Relaxed structures from a DFT study of Bi on Si's site at the 90° Shockley partial in Si (Fd-3m)

They can include metastable forms and reference structures, such as a clean host or a free molecule. Learned potentials proposed many of the starting structures, and made any amorphous part.

The defect in the dipole's cell (BiSi575, net moment 1 μB), relaxed in r2SCAN:
576
Lattice="18.8602 -18.9094 0.0129 21.0645 18.9094 -0.0214 0 0 15.3992" pbc="T T T"
Si 19.645 -16.149 0.02
Si 21.832 -15.346 0.02
Si 15.079 -12.992 0.017
Si 21.74 -12.99 0.014
Si 17.299 -12.198 0.018
Si 23.924 -12.161 0.013
Si 10.552 -9.854 0.017
Si 17.264 -9.834 0.014
Si 23.898 -9.82 0.009
Si 19.489 -9.051 0.012
Si 19.517 -6.692 0.011
Si 26.124 -6.702 0.002
Si 8.26 -5.875 0.011
Si 15.069 -5.895 0.006
Si 21.743 -5.904 0.008
Si 28.337 -5.938 0.024
Si 28.378 -3.595 0.033
Si 15.166 -3.531 0.005
Si 21.845 -3.546 0.008
Si 3.679 -2.754 0.021
Si 17.437 -2.759 0.005
Si 24.079 -2.757 0.001
Si 17.735 -0.411 0.013
Si 1.083 0.398 0.032
Si 19.97 0.394 -0.005
Si 20.245 2.742 0.011
Si 34.059 2.706 0.04
Si 7.341 2.792 0.001
Si 13.744 2.893 0.016
Si 22.487 3.543 0.016
Si 15.954 3.601 0.007
Si 36.257 3.554 0.018
Si 29.374 5.837 0.02
Si 16.017 5.936 0.009
Si 22.619 5.901 0.002
Si 18.228 6.707 0.003
Si 24.864 6.681 0.004
Si 31.617 6.655 0.005
Si 24.893 9.05 0.002
Si 11.644 9.06 -0.009
Si 18.249 9.053 0.006
Si 13.85 9.821 0.025
Si 20.456 9.848 -0.001
Si 27.121 9.854 0.025
Si 20.423 12.203 -0.003
Si 27.101 12.224 0.007
Si 16.024 12.93 -0.007
Si 22.631 12.996 -0.004
Si 22.537 15.354 -0.006
Si 18.109 16.129 -0.007
Si 3.349 -0.395 0.082
Si 7.63 0.43 0.072
Si 29.332 3.435 0.097
Si 13.828 12.153 0.059
Si 30.596 -2.883 0.17
Si 13.349 0.611 0.263
Si 31.141 -0.651 0.699
Si 11.136 0.617 1.254
Si 33.35 -0.619 1.676
Si 11.719 -3.422 1.806
Si 10.578 2.868 1.759
Si 18.539 -15.341 1.95
Si 18.428 -12.986 1.94
Si 25.025 -12.958 1.923
Si 13.903 -12.25 1.939
Si 20.634 -12.195 1.938
Si 13.896 -9.858 1.93
Si 20.599 -9.84 1.934
Si 27.187 -9.821 1.907
Si 16.134 -9.06 1.94
Si 29.405 -9.099 1.927
Si 9.431 -9.035 1.943
Si 22.806 -9.042 1.935
Si 29.4 -6.78 1.935
Si 16.166 -6.685 1.941
Si 22.832 -6.692 1.932
Si 9.436 -6.632 1.93
Si 18.412 -5.907 1.937
Si 25.047 -5.911 1.926
Si 11.687 -5.821 1.869
Si 25.134 -3.559 1.928
Si 18.515 -3.545 1.94
Si 33.753 -2.91 1.935
Si 20.764 -2.753 1.93
Si 14.055 -2.702 1.909
Si 21.042 -0.402 1.912
Si 27.606 -0.432 1.883
Si 23.31 0.389 1.863
Si 37.716 0.402 1.921
Si 23.618 2.736 1.916
Si 4.079 2.763 1.934
Si 16.962 2.752 1.939
Si 32.741 3.391 1.937
Si 19.185 3.544 1.937
Si 25.913 3.492 1.911
Si 6.23 3.609 1.905
Si 12.711 3.729 1.921
Si 32.728 5.805 1.924
Si 19.299 5.898 1.929
Si 25.991 5.868 1.916
Si 12.736 6.036 1.931
Si 14.951 6.735 1.934
Si 21.524 6.696 1.926
Si 8.343 6.767 1.862
Si 28.268 9.036 1.935
Si 14.955 9.061 1.945
Si 21.556 9.056 1.927
Si 17.154 9.842 1.931
Si 23.78 9.847 1.925
Si 17.12 12.184 1.931
Si 23.755 12.212 1.924
Si 19.31 12.986 1.924
Si 25.976 13.019 1.93
Si 19.214 15.336 1.918
Si 21.398 16.143 1.918
Si 21.086 18.501 1.93
Si 16.344 -16.146 1.953
Si 31.596 -6.026 2.026
Si 4.832 -3.527 1.951
Si 27.351 -2.789 1.958
Si 7.057 -2.702 1.957
Si 14.529 -0.375 2.009
Si 4.48 0.417 2.001
Si 16.746 0.398 1.961
Si 28.25 6.634 1.957
Si 31.58 -3.705 2.1
Si 6.793 -0.336 2.108
Si 30.391 2.642 2.062
Si 29.803 0.335 2.329
Si 11.233 -0.341 3.462
Si 34.258 0.333 3.687
Si 9.469 3.684 3.695
Si 26.09 -9.07 3.839
Si 12.778 -9.028 3.846
Si 12.793 -6.629 3.824
Si 24.068 -2.761 3.847
Si 10.658 -2.647 3.753
Si 24.289 -0.408 3.821
Si 36.57 -0.419 3.79
Si 1.105 0.407 3.849
Si 26.506 0.368 3.774
Si 33.995 2.702 3.832
Si 13.681 2.781 3.827
Si 22.523 3.539 3.842
Si 36.218 3.534 3.838
Si 22.631 5.902 3.845
Si 9.451 6.007 3.764
Si 24.877 6.684 3.84
Si 24.912 9.06 3.843
Si 20.414 12.193 3.849
Si 27.147 12.257 3.845
Si 22.62 12.986 3.846
Si 22.52 15.342 3.842
Si 18.11 16.143 3.841
Si 19.659 -16.144 3.872
Si 21.842 -15.339 3.872
Si 15.069 -13.009 3.859
Si 21.737 -12.99 3.863
Si 17.292 -12.211 3.862
Si 23.929 -12.193 3.858
Si 10.55 -9.866 3.862
Si 23.891 -9.85 3.856
Si 17.264 -9.847 3.859
Si 19.488 -9.06 3.858
Si 19.519 -6.701 3.856
Si 26.091 -6.743 3.85
Si 28.306 -6.043 3.855
Si 15.054 -5.869 3.863
Si 21.742 -5.906 3.855
Si 8.322 -5.799 3.863
Si 28.327 -3.736 3.863
Si 21.843 -3.552 3.851
Si 34.821 -3.619 3.886
Si 15.126 -3.494 3.869
Si 8.31 -3.385 3.854
Si 3.653 -2.759 3.865
Si 17.418 -2.745 3.866
Si 3.336 -0.401 3.872
Si 17.722 -0.397 3.921
Si 13.429 0.424 3.9
Si 19.992 0.393 3.87
Si 20.272 2.744 3.852
Si 26.984 2.695 3.874
Si 7.296 2.894 3.857
Si 15.896 3.551 3.857
Si 29.36 5.827 3.912
Si 15.994 5.903 3.859
Si 31.61 6.64 3.854
Si 18.209 6.685 3.852
Si 11.643 6.771 3.852
Si 18.238 9.035 3.851
Si 11.639 9.09 3.859
Si 13.859 9.806 3.879
Si 20.445 9.837 3.851
Si 27.15 9.864 3.852
Si 13.845 12.126 3.913
Si 16.021 12.949 3.866
Si 30.463 -2.878 4.027
Si 29.319 3.427 3.986
Si 7.704 0.605 4.124
Si 29.904 -0.627 4.533
Si 9.907 0.608 5.123
Si 27.688 -0.618 5.519
Si 10.445 2.852 5.628
Si 11.71 -3.432 5.738
Si 33.415 -0.435 5.719
Si 37.701 0.395 5.708
Si 8.358 6.748 5.714
Si 21.105 18.509 5.745
Si 16.313 -16.154 5.784
Si 18.518 -15.353 5.792
Si 18.417 -12.995 5.79
Si 25.024 -12.943 5.797
Si 13.944 -12.204 5.783
Si 20.625 -12.205 5.789
Si 20.588 -9.851 5.786
Si 13.916 -9.828 5.769
Si 27.194 -9.83 5.76
Si 22.796 -9.059 5.78
Si 29.4 -9.068 5.795
Si 9.43 -9.041 5.787
Si 16.151 -9.047 5.781
Si 16.179 -6.681 5.778
Si 22.814 -6.713 5.781
Si 29.396 -6.746 5.802
Si 9.435 -6.641 5.784
Si 31.603 -6.013 5.843
Si 18.423 -5.907 5.78
Si 25.025 -5.944 5.775
Si 11.681 -5.829 5.762
Si 25.083 -3.609 5.777
Si 4.817 -3.543 5.778
Si 18.528 -3.549 5.779
Si 27.293 -2.9 5.768
Si 20.776 -2.754 5.778
Si 33.704 -2.799 5.787
Si 7.028 -2.705 5.77
Si 14.016 -2.696 5.817
Si 21.06 -0.406 5.789
Si 4.319 0.411 5.823
Si 16.586 0.404 5.843
Si 23.296 0.401 5.769
Si 16.95 2.746 5.781
Si 23.596 2.749 5.777
Si 4.084 2.775 5.785
Si 19.182 3.537 5.769
Si 25.868 3.529 5.774
Si 32.863 3.509 5.786
Si 6.239 3.632 5.802
Si 12.658 3.582 5.755
Si 12.704 5.927 5.763
Si 19.296 5.895 5.775
Si 25.975 5.895 5.776
Si 32.789 5.883 5.772
Si 14.917 6.691 5.785
Si 21.523 6.689 5.769
Si 28.228 6.671 5.803
Si 14.938 9.03 5.802
Si 21.555 9.049 5.771
Si 28.26 9.058 5.783
Si 17.146 9.812 5.778
Si 23.78 9.836 5.769
Si 17.122 12.153 5.776
Si 23.751 12.201 5.767
Si 19.306 12.985 5.772
Si 25.969 13.004 5.764
Si 19.217 15.342 5.768
Si 21.404 16.146 5.768
Si 31.582 -3.692 5.893
Si 6.527 -0.371 5.884
Si 14.265 -0.335 5.946
Si 30.638 2.676 5.873
Si 31.227 0.365 6.174
Si 9.815 -0.37 7.309
Si 26.765 0.326 7.532
Si 10.41 -2.677 7.595
Si 24.443 -0.415 7.637
Si 34.521 0.368 7.605
Si 9.466 3.677 7.588
Si 9.443 5.999 7.641
Si 19.645 -16.149 7.719
Si 21.832 -15.346 7.72
Si 15.079 -12.991 7.712
Si 21.74 -12.99 7.714
Si 17.299 -12.198 7.716
Si 23.924 -12.161 7.712
Si 10.552 -9.855 7.713
Si 17.265 -9.834 7.712
Si 23.898 -9.82 7.708
Si 19.489 -9.051 7.711
Si 12.787 -9.047 7.696
Si 26.106 -9.04 7.685
Si 12.815 -6.663 7.674
Si 19.517 -6.692 7.711
Si 26.124 -6.702 7.7
Si 8.261 -5.874 7.707
Si 15.069 -5.895 7.704
Si 21.744 -5.903 7.707
Si 28.337 -5.937 7.723
Si 28.379 -3.593 7.728
Si 34.809 -3.637 7.687
Si 8.187 -3.503 7.697
Si 15.166 -3.531 7.703
Si 21.846 -3.545 7.708
Si 3.68 -2.754 7.719
Si 17.437 -2.759 7.703
Si 24.079 -2.756 7.699
Si 17.734 -0.411 7.71
Si 36.729 -0.414 7.666
Si 1.083 0.398 7.731
Si 19.969 0.394 7.689
Si 20.244 2.742 7.697
Si 27.018 2.686 7.657
Si 34.046 2.707 7.7
Si 7.342 2.792 7.702
Si 13.744 2.893 7.716
Si 29.324 3.441 7.708
Si 22.484 3.545 7.687
Si 15.954 3.601 7.706
Si 36.247 3.554 7.699
Si 29.369 5.84 7.713
Si 16.017 5.936 7.709
Si 22.616 5.903 7.7
Si 11.647 6.739 7.683
Si 18.228 6.706 7.702
Si 24.86 6.685 7.699
Si 31.615 6.654 7.693
Si 11.644 9.061 7.692
Si 18.25 9.052 7.705
Si 24.892 9.052 7.699
Si 13.85 9.822 7.727
Si 20.457 9.848 7.697
Si 27.12 9.857 7.696
Si 20.423 12.203 7.697
Si 27.1 12.226 7.693
Si 16.021 12.937 7.69
Si 22.631 12.996 7.694
Si 22.538 15.355 7.693
Si 18.105 16.131 7.691
Si 3.349 -0.395 7.782
Si 7.631 0.43 7.772
Si 13.827 12.155 7.76
Si 30.598 -2.879 7.852
Si 13.349 0.611 7.962
Si 31.141 -0.641 8.349
Si 11.136 0.617 8.954
Si 33.34 -0.611 9.362
Si 11.721 -3.419 9.504
Si 10.579 2.868 9.46
Si 16.331 -16.147 9.642
Si 18.53 -15.343 9.645
Si 18.425 -12.987 9.639
Si 25.026 -12.958 9.623
Si 13.906 -12.247 9.635
Si 20.632 -12.197 9.637
Si 13.898 -9.854 9.628
Si 20.597 -9.842 9.633
Si 27.187 -9.819 9.607
Si 16.136 -9.059 9.638
Si 29.405 -9.096 9.627
Si 9.434 -9.025 9.637
Si 22.805 -9.043 9.634
Si 29.4 -6.776 9.634
Si 16.166 -6.684 9.64
Si 22.83 -6.695 9.632
Si 9.438 -6.624 9.627
Si 18.411 -5.908 9.636
Si 25.046 -5.914 9.625
Si 11.69 -5.816 9.567
Si 25.131 -3.563 9.626
Si 4.833 -3.528 9.648
Si 18.512 -3.546 9.638
Si 33.75 -2.902 9.632
Si 20.76 -2.755 9.628
Si 14.057 -2.7 9.608
Si 21.035 -0.404 9.609
Si 27.603 -0.437 9.575
Si 23.3 0.385 9.555
Si 37.711 0.401 9.617
Si 30.485 2.561 9.565
Si 23.577 2.739 9.6
Si 4.078 2.763 9.634
Si 16.966 2.752 9.636
Si 32.78 3.393 9.614
Si 19.191 3.543 9.631
Si 25.848 3.503 9.563
Si 6.229 3.61 9.605
Si 12.713 3.729 9.621
Si 32.731 5.812 9.611
Si 19.298 5.898 9.628
Si 25.981 5.88 9.618
Si 12.736 6.036 9.631
Si 14.952 6.735 9.634
Si 21.521 6.698 9.625
Si 28.228 6.694 9.613
Si 8.343 6.768 9.562
Si 14.955 9.063 9.646
Si 21.556 9.057 9.625
Si 28.257 9.077 9.619
Si 17.155 9.843 9.629
Si 23.78 9.85 9.623
Si 17.119 12.185 9.627
Si 23.756 12.214 9.623
Si 19.31 12.986 9.623
Si 25.978 13.016 9.624
Si 19.213 15.337 9.616
Si 21.398 16.143 9.616
Si 21.083 18.502 9.628
Si 31.593 -6.015 9.724
Si 27.351 -2.794 9.656
Si 7.058 -2.702 9.656
Si 14.531 -0.374 9.708
Si 4.48 0.416 9.701
Si 16.748 0.399 9.66
Si 31.575 -3.691 9.794
Si 6.793 -0.336 9.807
Si 29.813 0.305 10.005
Si 11.235 -0.341 11.162
Si 34.253 0.324 11.383
Si 9.47 3.684 11.394
Si 26.09 -9.068 11.539
Si 12.797 -9.001 11.545
Si 12.803 -6.61 11.523
Si 24.044 -2.794 11.546
Si 10.66 -2.646 11.453
Si 24.238 -0.453 11.518
Si 36.569 -0.42 11.487
Si 26.448 0.283 11.467
Si 1.104 0.406 11.548
Si 33.997 2.691 11.531
Si 13.686 2.781 11.527
Si 22.512 3.543 11.543
Si 36.218 3.531 11.537
Si 22.625 5.905 11.545
Si 9.451 6.008 11.464
Si 24.869 6.692 11.54
Si 31.664 6.698 11.548
Si 24.909 9.068 11.544
Si 20.414 12.193 11.548
Si 27.145 12.265 11.546
Si 22.62 12.986 11.546
Si 22.52 15.343 11.541
Si 18.111 16.142 11.54
Si 19.652 -16.145 11.57
Si 21.837 -15.34 11.571
Si 15.066 -13.012 11.557
Si 21.736 -12.99 11.562
Si 17.289 -12.215 11.561
Si 23.928 -12.192 11.557
Si 17.26 -9.851 11.559
Si 10.573 -9.822 11.561
Si 23.891 -9.849 11.555
Si 19.484 -9.066 11.558
Si 19.511 -6.709 11.556
Si 26.092 -6.74 11.55
Si 28.308 -6.038 11.556
Si 15.061 -5.86 11.563
Si 21.733 -5.919 11.555
Si 8.323 -5.797 11.563
Si 28.33 -3.729 11.566
Si 21.824 -3.571 11.55
Si 34.822 -3.621 11.58
Si 15.131 -3.487 11.569
Si 8.312 -3.383 11.554
Si 3.655 -2.762 11.564
Si 17.42 -2.741 11.565
Si 3.335 -0.403 11.571
Si 17.724 -0.395 11.621
Si 13.432 0.424 11.6
Si 19.992 0.394 11.571
Si 26.682 2.601 11.558
Si 20.267 2.745 11.553
Si 7.296 2.894 11.556
Si 15.902 3.551 11.556
Si 15.995 5.902 11.558
Si 29.377 6.118 11.591
Si 18.21 6.685 11.552
Si 11.644 6.771 11.552
Si 18.239 9.035 11.55
Si 11.639 9.091 11.559
Si 13.857 9.812 11.579
Si 20.446 9.837 11.551
Si 27.145 9.875 11.553
Si 13.842 12.134 11.612
Si 16.022 12.948 11.562
Si 30.465 -2.866 11.729
Bi 29.281 3.441 11.733
Si 7.704 0.605 11.824
Si 29.903 -0.609 12.239
Si 9.908 0.608 12.823
Si 27.686 -0.61 13.226
Si 10.446 2.852 13.327
Si 11.712 -3.429 13.438
Si 33.443 -0.459 13.425
Si 37.698 0.393 13.408
Si 8.358 6.748 13.414
Si 21.104 18.509 13.444
Si 16.308 -16.157 13.489
Si 18.514 -15.355 13.493
Si 18.415 -12.997 13.49
Si 25.024 -12.943 13.496
Si 13.948 -12.201 13.484
Si 20.624 -12.207 13.488
Si 20.587 -9.852 13.486
Si 13.918 -9.824 13.47
Si 27.194 -9.828 13.46
Si 22.795 -9.06 13.48
Si 29.4 -9.067 13.494
Si 9.433 -9.032 13.491
Si 16.152 -9.047 13.482
Si 16.179 -6.68 13.478
Si 22.813 -6.714 13.482
Si 29.396 -6.745 13.503
Si 9.437 -6.634 13.486
Si 31.602 -6.005 13.544
Si 18.421 -5.908 13.481
Si 25.025 -5.944 13.476
Si 11.684 -5.824 13.463
Si 18.525 -3.551 13.479
Si 25.083 -3.609 13.478
Si 4.818 -3.545 13.48
Si 27.295 -2.896 13.471
Si 20.771 -2.757 13.479
Si 33.716 -2.816 13.49
Si 7.028 -2.705 13.47
Si 14.018 -2.694 13.518
Si 21.054 -0.409 13.491
Si 4.319 0.41 13.522
Si 16.589 0.405 13.544
Si 23.288 0.394 13.472
Si 16.954 2.746 13.484
Si 23.56 2.747 13.491
Si 4.082 2.774 13.483
Si 19.187 3.537 13.476
Si 25.814 3.535 13.514
Si 32.927 3.519 13.512
Si 6.238 3.632 13.5
Si 12.659 3.582 13.454
Si 12.704 5.927 13.462
Si 19.297 5.895 13.476
Si 25.972 5.901 13.471
Si 32.791 5.894 13.482
Si 14.917 6.691 13.484
Si 21.523 6.689 13.473
Si 28.215 6.719 13.536
Si 14.938 9.031 13.499
Si 21.556 9.049 13.473
Si 28.251 9.093 13.499
Si 17.146 9.811 13.476
Si 23.78 9.838 13.472
Si 17.123 12.153 13.474
Si 23.751 12.202 13.468
Si 19.307 12.985 13.472
Si 25.97 13.001 13.47
Si 19.218 15.342 13.468
Si 21.404 16.146 13.468
Si 31.581 -3.682 13.6
Si 6.527 -0.371 13.583
Si 14.267 -0.334 13.646
Si 30.792 2.598 13.818
Si 31.261 0.292 13.916
Si 9.814 -0.37 15.009
Si 26.763 0.327 15.238
Si 10.41 -2.677 15.296
Si 24.441 -0.417 15.339
Si 34.526 0.364 15.315
Si 9.466 3.676 15.286
Si 9.443 5.998 15.34
Si 12.787 -9.047 15.397
Si 26.106 -9.041 15.385
Si 12.815 -6.663 15.374
Si 34.816 -3.647 15.393
Si 8.186 -3.503 15.398
Si 36.734 -0.415 15.37
Si 27.024 2.685 15.362
Si 11.647 6.739 15.382
